Relaxed structures: BaMoF6

In BaMoF6, every F atom was replaced by H or Cl. Each began in the structure of BaMoF6, and the atoms and the lattice relaxed within its symmetry.

BaMoH6 (R-3m), spin-polarized, unstable to distortion according to a learned potential, relaxed in PBEsol (VASP):
{"group": "R-3m", "cell": {"a": 5.572, "c": 9.389}, "sites": [["Ba", "3a", 0, 0, 0], ["H", "18h", 0.0263, 0.5132, 0.8937], ["Mo", "3b", 0, 0, 0.5]]}

BaMoH6 (R-3m), spin-polarized, unstable to distortion according to a learned potential, relaxed in r2SCAN (GPAW) (doubtful: it relaxed to a cell whose proportions differ from the given one's by over 8%):
{"group": "R-3m", "cell": {"a": 5.625, "c": 10.278}, "sites": [["Ba", "3a", 0, 0, 0], ["H", "18h", 0.0204, 0.5102, 0.8913], ["Mo", "3b", 0, 0, 0.5]]}

BaMoCl6 (R-3), spin-polarized, relaxed in r2SCAN (GPAW):
{"group": "R-3", "cell": {"a": 6.618, "c": 18.316}, "sites": [["Ba", "3a", 0, 0, 0], ["Cl", "18f", 0.0122, 0.6055, 0.0917], ["Mo", "3b", 0, 0, 0.5]]}
